Relaxed surfaces of HfRh4In3 (I4/mmm)

Miller indices refer to the conventional cell with roughly a = 4.4 Å, c = 14.0 Å. A slab's termination, or an adsorbate's site, needn't be the most stable one. Unless it was free, the lattice is the bulk crystal's, which may come from another functional.

A (110) slab (3 Hf, 9 In and 12 Rh atoms), relaxed in RPBE:
24
Lattice="6.2869 0 0 -3.1434 7.0499 0 0 0 24.4303" pbc="T T F"
Rh -1.587 5.329 7.799
Rh 1.587 5.329 7.799
In 3.143 0.15 8.896
In 3.143 3.423 8.922
In 0 3.454 9.034
Hf 3.143 6.884 9.129
Rh 1.582 1.729 10.569
Rh 4.705 1.729 10.569
Rh -1.542 5.344 10.713
Rh 1.542 5.344 10.713
In 0 0 12.215
Hf 3.143 0 12.215
In 3.143 3.546 12.18
In 0 3.504 12.251
Rh 1.601 1.706 13.718
Rh 4.686 1.706 13.718
Rh -1.561 5.321 13.861
Rh 1.561 5.321 13.861
Hf 0 0.166 15.301
In 3.143 3.596 15.396
In 0 3.627 15.508
In 0 6.9 15.535
Rh 1.557 1.721 16.631
Rh 4.73 1.721 16.631

A (110) slab with O added as an adsorbate (3 Hf, 9 In, 1 O and 12 Rh atoms), relaxed in RPBE with the first 14 atoms held:
25
Lattice="6.2869 0 0 -3.1434 7.0499 0 0 0 24.4303" pbc="T T F"
Rh -1.587 5.329 6.549
Rh 1.587 5.329 6.549
In 3.143 0.15 7.646
In 3.143 3.423 7.672
In 0 3.454 7.784
Hf 3.143 6.884 7.879
Rh 1.582 1.729 9.319
Rh 4.705 1.729 9.319
Rh -1.542 5.344 9.463
Rh 1.542 5.344 9.463
In 3.143 3.546 10.93
In 0 0 10.965
Hf 3.143 0 10.965
In 0 3.504 11.001
Rh 1.594 1.716 12.477
Rh 4.692 1.716 12.478
Rh -1.572 5.281 12.601
Rh 1.572 5.28 12.6
Hf -0.001 0.05 14.095
In 0 3.562 14.187
In 3.143 3.64 14.23
In 0.001 6.932 14.172
Rh 1.637 1.733 15.428
Rh 4.649 1.735 15.43
O -0.001 0.488 16.031

A (110) slab with O added as an adsorbate (3 Hf, 9 In, 1 O and 12 Rh atoms), relaxed in RPBE with the first 14 atoms held:
25
Lattice="6.2869 0 0 -3.1434 7.0499 0 0 0 24.4303" pbc="T T F"
Rh -1.587 5.329 6.549
Rh 1.587 5.329 6.549
In 3.143 0.15 7.646
In 3.143 3.423 7.672
In 0 3.454 7.784
Hf 3.143 6.884 7.879
Rh 1.582 1.729 9.319
Rh 4.705 1.729 9.319
Rh -1.542 5.344 9.463
Rh 1.542 5.344 9.463
In 3.143 3.546 10.93
In 0 0 10.965
Hf 3.143 0 10.965
In 0 3.504 11.001
Rh 1.603 1.718 12.478
Rh 4.684 1.718 12.478
Rh -1.544 5.291 12.512
Rh 1.544 5.291 12.512
In 0 3.583 14.166
In 0 6.935 14.17
In 3.143 3.643 14.286
Hf 3.143 6.806 14.332
Rh 1.522 1.689 15.324
Rh 4.765 1.689 15.324
O 3.143 5.423 15.634
